Relaxed surfaces of HfSnO4 (Pmmm)

Miller indices refer to the conventional cell with roughly a = 6.8 Å, b = 6.8 Å, c = 3.2 Å. A slab's termination, or an adsorbate's site, needn't be the most stable one. Unless it was free, the lattice is the bulk crystal's, which may come from another functional.

A (100) slab (4 Hf, 16 O and 4 Sn atoms), relaxed in r2SCAN with the first 10 atoms held:
24
Lattice="3.2057 0 0 0 6.795 0 0 0 27.8524" pbc="T T F"
Sn 1.603 0 12.236
O 1.603 2.076 12.236
Sn 0 3.397 12.236
O 1.603 4.719 12.236
O 0 0 13.55
O 0 3.397 14.302
Hf 0 0 15.637
O 1.603 1.321 15.637
Hf 1.603 3.397 15.637
O 1.603 5.474 15.637
O 0 3.397 7.556
O 1.603 1.262 8.679
Hf 1.603 3.397 8.69
O 1.603 5.533 8.679
Hf 0 0 8.931
O 0 3.397 10.204
O 0 0 10.896
O 0 3.397 16.971
O 0 0 17.719
Sn 0 3.397 18.966
Sn 1.603 0 19.192
O 1.603 2.14 19.198
O 1.603 4.655 19.198
O 0 0 20.361

A (111) slab (8 Hf, 32 O and 8 Sn atoms), relaxed in r2SCAN:
48
Lattice="7.5132 0 0 1.3678 7.3943 0 0 0 24.6375" pbc="T T F"
O 3.267 1.381 7.524
O 7.705 5.209 7.539
O 5.729 3.017 7.581
O 2.735 6.554 7.563
Hf 1.536 0.966 8.344
Hf 5.063 1.362 8.345
Sn 5.995 4.788 8.423
Sn 1.976 4.958 8.418
O 7.001 0.763 9.049
O 1.376 3.053 9.083
O 3.934 4.51 9.113
O 5.806 6.723 9.095
O 1.878 0.35 10.193
O 4.458 1.8 10.193
O 6.322 4.055 10.288
O 1.36 5.465 10.286
Hf 7.421 0.046 10.938
Sn 0.709 3.642 10.985
Sn 4.398 3.729 10.98
Hf 5.158 7.314 10.965
O 7.47 1.919 11.794
O 2.565 3.307 11.805
O 4.405 5.606 11.817
O 6.991 7.011 11.819
O 3.109 0.652 12.821
O 4.948 2.951 12.832
O 7.556 4.339 12.844
O 1.89 6.641 12.819
Sn 3.115 2.528 13.658
Sn 6.804 2.616 13.652
Hf 7.605 6.212 13.699
Hf 3.723 6.338 13.672
O 1.192 2.202 14.35
O 6.153 0.793 14.352
O 3.055 4.458 14.444
O 5.635 5.908 14.445
O 3.58 1.748 15.525
O 3.075 6.929 15.543
O 6.137 3.204 15.554
O 8.026 5.494 15.588
Sn 5.537 1.299 16.22
Sn 1.519 1.469 16.215
Hf 2.45 4.896 16.292
Hf 5.977 5.291 16.293
O 7.321 1.048 17.099
O 1.784 3.241 17.056
O 4.246 4.877 17.113
O 6.146 7.098 17.074

A (010) slab (4 Hf, 16 O and 4 Sn atoms), relaxed in r2SCAN with the first 10 atoms held:
24
Lattice="3.2057 0 0 0 6.8023 0 0 0 27.835" pbc="T T F"
Hf 1.603 0 12.218
O 0 1.334 12.218
Sn 0 3.401 12.218
O 0 5.468 12.218
O 1.603 3.401 13.54
O 1.603 0 14.295
Hf 0 0 15.616
O 0 2.087 15.616
Sn 1.603 3.401 15.616
O 0 4.716 15.616
O 1.603 0 7.518
O 0 2.146 8.65
O 0 4.656 8.65
Hf 0 0 8.656
Sn 1.603 3.401 8.909
O 1.603 0 10.159
O 1.603 3.401 10.895
O 1.603 0 16.959
O 1.603 3.401 17.667
Hf 1.603 0 18.924
O 0 1.268 19.143
Sn 0 3.401 19.146
O 0 5.534 19.143
O 1.603 3.401 20.309

A (110) slab (6 Hf, 24 O and 6 Sn atoms), relaxed in r2SCAN with the first 16 atoms held:
36
Lattice="3.2057 0 0 0 9.6147 0 0 0 28.8966" pbc="T T F"
O 1.603 0.933 11.781
O 1.603 5.742 11.782
O 0 3.345 12.307
O 0 8.138 12.321
Hf 1.603 2.401 13.25
Sn 1.603 7.208 13.25
O 0 1.457 14.194
O 0 6.278 14.179
O 1.603 3.869 14.72
O 1.603 8.675 14.719
Hf 0 4.802 15.654
Sn 0 9.61 15.654
O 1.603 0.929 16.589
O 1.603 5.736 16.589
O 0 3.326 17.129
O 0 8.147 17.115
O 0 3.119 7.404
O 0 7.838 7.45
Sn 1.603 2.513 8.436
Hf 1.603 7.282 8.455
O 0 1.371 9.298
O 0 6.11 9.318
O 1.603 8.65 9.91
O 1.603 3.802 9.985
Hf 0 0.017 10.848
Sn 0 4.81 10.851
Sn 1.603 2.395 18.033
Hf 1.603 7.227 18.08
O 0 1.417 18.964
O 0 6.208 18.958
O 1.603 3.721 19.574
O 1.603 8.533 19.631
Sn 0 4.837 20.44
Hf 0 0.118 20.477
O 1.603 0.72 21.457
O 1.603 5.411 21.488
